Relaxed structures from a DFT study of SiIN(C(CH3)(NCH3))(CH3) adsorbed on Si-terminated CoSi2(111)

They can include metastable forms and reference structures, such as a clean host or a free molecule. Learned potentials proposed many of the starting structures, and made any amorphous part.

A slab (C4Co36H9IN2Si73), relaxed in rev-vdW-DF2 with the first 54 atoms held:
125
Lattice="11.3475 0 0 -5.6737 9.8272 0 0 0 27.5" pbc="T T F"
Si 0 2.184 6
Si 3.783 2.184 6
Si 7.565 2.184 6
Si -1.891 5.46 6
Si 1.891 5.46 6
Si 5.674 5.46 6
Si -3.782 8.735 6
Si 0 8.735 6
Si 3.783 8.735 6
Co 1.891 1.092 6.772
Co 5.674 1.092 6.772
Co 9.456 1.092 6.772
Co 0 4.368 6.772
Co 3.783 4.368 6.772
Co 7.565 4.368 6.772
Co -1.891 7.643 6.772
Co 1.891 7.643 6.772
Co 5.674 7.643 6.772
Si 0 0 7.544
Si 3.783 0 7.544
Si 7.565 0 7.544
Si -1.891 3.276 7.544
Si 1.891 3.276 7.544
Si 5.674 3.276 7.544
Si -3.783 6.552 7.544
Si 0 6.552 7.544
Si 3.783 6.552 7.544
Si 1.891 1.092 9.088
Si 5.674 1.092 9.088
Si 9.456 1.092 9.088
Si 0 4.368 9.088
Si 3.783 4.368 9.088
Si 7.565 4.368 9.088
Si -1.891 7.643 9.088
Si 1.891 7.643 9.088
Si 5.674 7.643 9.088
Co 0 0 9.861
Co 3.783 0 9.861
Co 7.565 0 9.861
Co -1.891 3.276 9.861
Co 1.891 3.276 9.861
Co 5.674 3.276 9.861
Co -3.783 6.552 9.861
Co 0 6.552 9.861
Co 3.783 6.552 9.861
Si 0 2.184 10.633
Si 3.783 2.184 10.633
Si 7.565 2.184 10.633
Si -1.891 5.46 10.633
Si 1.891 5.46 10.633
Si 5.674 5.46 10.633
Si -3.782 8.735 10.633
Si 0 8.735 10.633
Si 3.783 8.735 10.633
Si -1.865 3.25 12.188
Si 1.909 3.257 12.195
Si 5.706 3.25 12.19
Si -3.758 6.53 12.188
Si 0.026 6.533 12.187
Si 3.805 6.556 12.194
Si -5.651 9.816 12.176
Si -1.866 9.813 12.188
Si 1.92 9.813 12.192
Co 3.809 2.171 12.937
Co 7.593 2.161 12.945
Co -1.867 5.437 12.942
Co 5.692 5.437 12.918
Co 1.915 5.45 12.938
Co -3.759 8.719 12.931
Co 0.022 8.719 12.937
Co 0.017 2.162 12.964
Co 3.808 8.747 12.966
Si 1.91 1.078 13.695
Si 5.696 1.079 13.714
Si 0.017 4.352 13.703
Si 3.799 4.357 13.707
Si 7.585 4.352 13.699
Si -1.868 7.624 13.692
Si 1.915 7.639 13.709
Si 5.692 7.627 13.679
Si 9.473 1.099 13.772
Si 3.799 2.17 15.247
Si 5.678 5.438 15.223
Si 1.906 5.459 15.249
Si -3.738 8.71 15.22
Si 0.01 8.725 15.244
Si -0.003 2.159 15.29
Si 7.566 2.19 15.259
Si -1.878 5.439 15.265
Si 3.806 8.791 15.286
Co 1.908 1.068 15.989
Co 5.685 1.088 16.024
Co 0.005 4.353 15.995
Co 3.794 4.357 16.02
Co 7.568 4.354 15.998
Co -1.873 7.633 16.001
Co 5.676 7.622 15.963
Co 1.921 7.652 16.012
Co 9.418 1.185 16.186
Si 1.9 3.273 16.638
Si 7.555 6.551 16.603
Si 5.676 3.282 16.69
Si 3.792 6.537 16.661
Si 0.026 6.55 16.665
Si -5.559 9.718 16.72
Si -1.877 9.819 16.681
Si 1.85 9.809 16.683
Si -1.931 3.38 16.906
Si 10.091 0.937 18.251
N -1.739 3.783 18.764
H 7.823 4.838 18.949
H -2.084 5.882 19.014
N -0.224 2.103 19.197
C -2.496 4.906 19.325
C -0.685 3.333 19.454
H 1.124 0.552 19.583
H 1.859 2.162 19.624
C 0.96 1.589 19.898
I 3.257 9.599 20.151
H 1.099 4.123 20.302
H -2.52 4.846 20.422
H -0.287 5.231 20.392
C 0.014 4.183 20.47
H 0.816 1.611 20.989
H -0.18 3.827 21.495

A slab (C4Co36H9IN2Si73), relaxed in rev-vdW-DF2 with the first 54 atoms held:
125
Lattice="11.3475 0 0 -5.6737 9.8272 0 0 0 27.5" pbc="T T F"
Si 0 2.184 6
Si 3.783 2.184 6
Si 7.565 2.184 6
Si -1.891 5.46 6
Si 1.891 5.46 6
Si 5.674 5.46 6
Si -3.782 8.735 6
Si 0 8.735 6
Si 3.783 8.735 6
Co 1.891 1.092 6.772
Co 5.674 1.092 6.772
Co 9.456 1.092 6.772
Co 0 4.368 6.772
Co 3.783 4.368 6.772
Co 7.565 4.368 6.772
Co -1.891 7.643 6.772
Co 1.891 7.643 6.772
Co 5.674 7.643 6.772
Si 0 0 7.544
Si 3.783 0 7.544
Si 7.565 0 7.544
Si -1.891 3.276 7.544
Si 1.891 3.276 7.544
Si 5.674 3.276 7.544
Si -3.783 6.552 7.544
Si 0 6.552 7.544
Si 3.783 6.552 7.544
Si 1.891 1.092 9.088
Si 5.674 1.092 9.088
Si 9.456 1.092 9.088
Si 0 4.368 9.088
Si 3.783 4.368 9.088
Si 7.565 4.368 9.088
Si -1.891 7.643 9.088
Si 1.891 7.643 9.088
Si 5.674 7.643 9.088
Co 0 0 9.861
Co 3.783 0 9.861
Co 7.565 0 9.861
Co -1.891 3.276 9.861
Co 1.891 3.276 9.861
Co 5.674 3.276 9.861
Co -3.783 6.552 9.861
Co 0 6.552 9.861
Co 3.783 6.552 9.861
Si 0 2.184 10.633
Si 3.783 2.184 10.633
Si 7.565 2.184 10.633
Si -1.891 5.46 10.633
Si 1.891 5.46 10.633
Si 5.674 5.46 10.633
Si -3.782 8.735 10.633
Si 0 8.735 10.633
Si 3.783 8.735 10.633
Si 7.592 0.013 12.181
Si -1.875 3.262 12.191
Si 1.926 3.255 12.191
Si 5.706 3.26 12.187
Si -3.758 6.528 12.19
Si 0.031 6.543 12.193
Si 3.802 6.529 12.193
Si -5.654 9.817 12.185
Si -1.857 9.816 12.187
Co 0.022 2.174 12.927
Co 3.818 2.166 12.945
Co -1.86 5.449 12.936
Co 1.91 5.43 12.945
Co -3.762 8.726 12.918
Co 0.037 8.736 12.941
Co 3.802 8.724 12.928
Co 7.586 2.188 12.992
Co 5.692 5.439 12.952
Si 1.91 1.088 13.702
Si 5.7 1.087 13.748
Si 9.472 1.084 13.71
Si 0.01 4.344 13.731
Si 3.808 4.347 13.724
Si 7.587 4.375 13.749
Si -1.865 7.643 13.688
Si 1.914 7.624 13.686
Si 5.691 7.63 13.691
Si 0.021 2.153 15.229
Si -1.844 5.463 15.233
Si 3.813 8.726 15.221
Si -3.781 8.755 15.203
Si 3.784 2.163 15.252
Si 7.556 2.211 15.312
Si 1.901 5.39 15.259
Si 5.708 5.441 15.271
Si 0.043 8.757 15.253
Co 1.9 1.087 16.017
Co 9.455 1.089 16.01
Co 3.828 4.323 16.041
Co 1.916 7.594 15.973
Co 5.667 7.647 16.001
Co -1.847 7.657 15.983
Co 5.64 1.097 16.135
Co -0.045 4.311 16.066
Co 7.632 4.494 16.085
Si 0.027 6.533 16.63
Si -3.765 6.7 16.606
Si -0.002 0.002 16.682
Si 1.891 3.277 16.715
Si 3.791 6.528 16.66
Si 2.006 9.713 16.724
Si -1.946 9.798 16.681
Si 5.716 3.287 16.799
Si 9.418 3.183 16.855
N 8.174 4.001 18.005
Si 6.155 0.877 18.26
C 6.81 3.482 18.474
H -1.556 5.255 18.524
C -2.519 4.936 18.947
H 5.989 5.473 18.878
N 6.895 2.184 19.113
H -3.125 5.838 19.123
C 6.097 4.495 19.374
H 5.088 4.112 19.578
H -2.321 4.441 19.91
H 8.842 2.079 19.952
I -0.413 9.119 19.982
C 7.782 2.016 20.26
H 6.606 4.647 20.338
H 7.62 1.024 20.703
H 7.585 2.771 21.037

A slab (C4Co36H9IN2Si73), relaxed in rev-vdW-DF2 with the first 54 atoms held:
125
Lattice="11.3475 0 0 -5.6737 9.8272 0 0 0 27.5" pbc="T T F"
Si 0 2.184 6
Si 3.783 2.184 6
Si 7.565 2.184 6
Si -1.891 5.46 6
Si 1.891 5.46 6
Si 5.674 5.46 6
Si -3.782 8.735 6
Si 0 8.735 6
Si 3.783 8.735 6
Co 1.891 1.092 6.772
Co 5.674 1.092 6.772
Co 9.456 1.092 6.772
Co 0 4.368 6.772
Co 3.783 4.368 6.772
Co 7.565 4.368 6.772
Co -1.891 7.643 6.772
Co 1.891 7.643 6.772
Co 5.674 7.643 6.772
Si 0 0 7.544
Si 3.783 0 7.544
Si 7.565 0 7.544
Si -1.891 3.276 7.544
Si 1.891 3.276 7.544
Si 5.674 3.276 7.544
Si -3.783 6.552 7.544
Si 0 6.552 7.544
Si 3.783 6.552 7.544
Si 1.891 1.092 9.088
Si 5.674 1.092 9.088
Si 9.456 1.092 9.088
Si 0 4.368 9.088
Si 3.783 4.368 9.088
Si 7.565 4.368 9.088
Si -1.891 7.643 9.088
Si 1.891 7.643 9.088
Si 5.674 7.643 9.088
Co 0 0 9.861
Co 3.783 0 9.861
Co 7.565 0 9.861
Co -1.891 3.276 9.861
Co 1.891 3.276 9.861
Co 5.674 3.276 9.861
Co -3.783 6.552 9.861
Co 0 6.552 9.861
Co 3.783 6.552 9.861
Si 0 2.184 10.633
Si 3.783 2.184 10.633
Si 7.565 2.184 10.633
Si -1.891 5.46 10.633
Si 1.891 5.46 10.633
Si 5.674 5.46 10.633
Si -3.782 8.735 10.633
Si 0 8.735 10.633
Si 3.783 8.735 10.633
Si 7.593 0.005 12.194
Si -1.878 3.264 12.185
Si 1.896 3.257 12.188
Si 5.713 3.252 12.182
Si -3.765 6.537 12.184
Si 0.009 6.541 12.182
Si 3.815 6.555 12.196
Si -5.657 9.82 12.187
Si -1.867 9.817 12.177
Co 3.802 2.171 12.928
Co -1.883 5.449 12.933
Co 1.903 5.455 12.912
Co -3.762 8.727 12.921
Co 0.021 8.725 12.924
Co -0.007 2.166 12.964
Co 7.605 2.174 12.999
Co 5.706 5.436 12.952
Co 3.807 8.752 12.973
Si 1.897 1.082 13.693
Si 5.69 1.084 13.696
Si 0.008 4.36 13.702
Si 3.79 4.363 13.664
Si -1.877 7.64 13.696
Si 1.906 7.639 13.695
Si 5.696 7.628 13.7
Si 9.47 1.088 13.818
Si 7.59 4.356 13.759
Si 3.766 2.158 15.213
Si -1.865 5.501 15.221
Si 1.885 5.469 15.211
Si -3.755 8.73 15.213
Si -0.003 8.731 15.222
Si 0.001 2.184 15.269
Si 7.599 2.2 15.317
Si 5.724 5.412 15.26
Si 3.804 8.754 15.286
Co 3.775 4.379 15.947
Co 1.892 1.089 16.003
Co 5.68 1.103 15.992
Co -0.001 4.38 16.008
Co 1.9 7.639 16.002
Co 5.688 7.599 16
Co -1.872 7.653 16.015
Co 7.664 4.376 16.159
Co 9.5 1.091 16.255
Si 1.916 3.3 16.597
Si 3.779 6.544 16.645
Si 1.833 9.774 16.622
Si 3.787 0.003 16.681
Si 5.523 3.252 16.722
Si -3.755 6.616 16.668
Si 0.018 6.557 16.692
Si -5.583 9.728 16.655
Si -1.805 3.379 16.807
N 9.664 2.122 18.192
Si 7.157 3.901 18.229
H 0.359 2.582 18.418
C 8.595 1.583 18.901
C -0.439 2.104 18.995
N 7.491 2.297 19.066
H -0.121 1.082 19.241
H 3.938 9.541 19.226
H 5.956 0.857 19.324
H 2.216 9.518 19.649
C 8.799 0.306 19.665
C 6.377 1.731 19.846
H 5.59 2.489 19.928
H -0.601 2.685 19.919
I 6.951 5.398 20.226
H 9.039 0.528 20.72
H 6.711 1.455 20.856
